Relaxed surfaces of SbLi3S4 (I-42m)

Miller indices refer to the conventional cell with roughly a = 5.6 Å, c = 11.2 Å. A slab's termination, or an adsorbate's site, needn't be the most stable one. Unless it was free, the lattice is the bulk crystal's, which may come from another functional.

A (101) slab with H added as an adsorbate (1 H, 12 Li, 16 S and 4 Sb atoms, net moment 1 μB), relaxed in r2SCAN+rVV10 with the first 21 atoms held:
33
Lattice="5.6245 0 0 0 12.2093 0 0 0 24.2642" pbc="T T F"
S 4.08 2.991 6.424
S 1.081 8.909 6.447
Li 5.526 4.81 6.482
Li 5.483 1.134 7.187
Li 2.714 7.607 7.432
S 1.652 5.448 7.84
S 4.254 11.423 7.76
Sb 0.014 9.643 8.348
Sb 2.886 3.498 8.377
S 1.498 1.676 8.857
S 4.314 7.806 9.097
Li 2.868 11.99 9.609
Li 0.103 5.98 9.68
S 4.295 4.06 10.165
S 1.367 10.228 10.203
Li 0.046 2.101 10.839
Li 2.858 8.44 10.925
S 4.179 0.313 11.562
S 1.483 6.481 11.599
Li 2.915 4.561 12.084
Li 0.055 10.76 12.155
S 1.437 2.743 12.674
S 4.362 8.863 12.917
Sb 2.838 0.977 13.43
Sb 0.097 7.007 13.42
S 4.443 5.097 13.929
S 1.463 11.405 14.093
Li 2.64 9.348 14.509
Li 0.287 3.288 14.726
S 1.337 7.489 15.338
Li 2.706 5.484 15.522
S 2.34 3.136 15.932
H 2.211 2.966 17.26

A (101) slab with H added as an adsorbate (1 H, 12 Li, 16 S and 4 Sb atoms, net moment 1 μB), relaxed in r2SCAN+rVV10 with the first 21 atoms held:
33
Lattice="5.6245 0 0 0 12.2093 0 0 0 24.2642" pbc="T T F"
S 4.08 2.991 6.424
S 1.081 8.909 6.447
Li 5.526 4.81 6.482
Li 5.483 1.134 7.187
Li 2.714 7.607 7.432
S 1.652 5.448 7.84
S 4.254 11.423 7.76
Sb 0.014 9.643 8.348
Sb 2.886 3.498 8.377
S 1.498 1.676 8.857
S 4.314 7.806 9.097
Li 2.868 11.99 9.609
Li 0.103 5.98 9.68
S 4.295 4.06 10.165
S 1.367 10.228 10.203
Li 0.046 2.101 10.839
Li 2.858 8.44 10.925
S 4.179 0.313 11.562
S 1.483 6.481 11.599
Li 2.915 4.561 12.084
Li 0.055 10.76 12.155
S 1.439 2.728 12.762
S 4.365 8.867 12.958
Sb 0.106 7.013 13.413
Sb 2.868 0.944 13.479
S 4.458 5.091 13.856
S 1.442 11.38 14.123
Li 2.61 9.323 14.541
Li 5.602 3.06 14.634
S 1.368 7.379 15.35
Li 2.742 5.36 15.451
S 3.41 2.78 15.801
H 3.365 1.893 16.81

A (101) slab (12 Li, 16 S and 4 Sb atoms), relaxed in r2SCAN+rVV10 with the first 21 atoms held:
32
Lattice="5.6245 0 0 0 12.2093 0 0 0 24.2642" pbc="T T F"
S 4.08 2.991 6.424
S 1.081 8.909 6.447
Li 5.526 4.81 6.482
Li 5.483 1.134 7.187
Li 2.714 7.607 7.432
S 1.652 5.448 7.84
S 4.254 11.423 7.76
Sb 0.014 9.643 8.348
Sb 2.886 3.498 8.377
S 1.498 1.676 8.857
S 4.314 7.806 9.097
Li 2.868 11.99 9.609
Li 0.103 5.98 9.68
S 4.295 4.06 10.165
S 1.367 10.228 10.203
Li 0.046 2.101 10.839
Li 2.858 8.44 10.925
S 4.179 0.313 11.562
S 1.483 6.481 11.599
Li 2.915 4.561 12.084
Li 0.055 10.76 12.155
S 1.503 2.735 12.667
S 4.31 8.864 12.907
Sb 2.827 0.898 13.415
Sb 0.074 7.043 13.388
S 4.465 5.092 13.93
S 1.445 11.326 14.004
Li 5.536 2.936 14.34
Li 2.672 9.407 14.574
S 3.896 1.634 15.315
Li 2.729 5.764 15.291
S 1.263 7.561 15.341

A (101) slab with H added as an adsorbate (1 H, 12 Li, 16 S and 4 Sb atoms, net moment 1 μB), relaxed in HSE06+D4 with the first 21 atoms held:
33
Lattice="5.6245 0 0 0 12.2093 0 0 0 24.2642" pbc="T T F"
S 4.08 2.991 6.424
S 1.081 8.909 6.447
Li 5.526 4.81 6.482
Li 5.483 1.134 7.187
Li 2.714 7.607 7.432
S 1.652 5.448 7.84
S 4.254 11.423 7.76
Sb 0.014 9.643 8.348
Sb 2.886 3.498 8.377
S 1.498 1.676 8.857
S 4.314 7.806 9.097
Li 2.868 11.99 9.609
Li 0.103 5.98 9.68
S 4.295 4.06 10.165
S 1.367 10.228 10.203
Li 0.046 2.101 10.839
Li 2.858 8.44 10.925
S 4.179 0.313 11.562
S 1.483 6.481 11.599
Li 2.915 4.561 12.084
Li 0.055 10.76 12.155
S 1.439 2.725 12.728
S 4.365 8.87 12.925
Sb 2.85 0.939 13.448
Sb 0.099 7.025 13.384
S 4.454 5.116 13.824
S 1.443 11.371 14.085
Li 5.578 3.086 14.549
Li 2.603 9.32 14.477
S 1.377 7.387 15.301
Li 2.745 5.382 15.396
S 3.414 2.796 15.707
H 3.443 1.938 16.74

A (101) slab (12 Li, 16 S and 4 Sb atoms), relaxed in HSE06+D4 with the first 21 atoms held:
32
Lattice="5.6245 0 0 0 12.2093 0 0 0 24.2642" pbc="T T F"
S 4.08 2.991 6.424
S 1.081 8.909 6.447
Li 5.526 4.81 6.482
Li 5.483 1.134 7.187
Li 2.714 7.607 7.432
S 1.652 5.448 7.84
S 4.254 11.423 7.76
Sb 0.014 9.643 8.348
Sb 2.886 3.498 8.377
S 1.498 1.676 8.857
S 4.314 7.806 9.097
Li 2.868 11.99 9.609
Li 0.103 5.98 9.68
S 4.295 4.06 10.165
S 1.367 10.228 10.203
Li 0.046 2.101 10.839
Li 2.858 8.44 10.925
S 4.179 0.313 11.562
S 1.483 6.481 11.599
Li 2.915 4.561 12.084
Li 0.055 10.76 12.155
S 1.497 2.736 12.657
S 4.31 8.866 12.879
Sb 2.824 0.908 13.389
Sb 0.067 7.053 13.357
S 4.473 5.104 13.885
S 1.451 11.338 13.976
Li 5.557 2.966 14.356
Li 2.668 9.422 14.524
Li 2.728 5.773 15.188
S 3.905 1.653 15.271
S 1.281 7.561 15.286
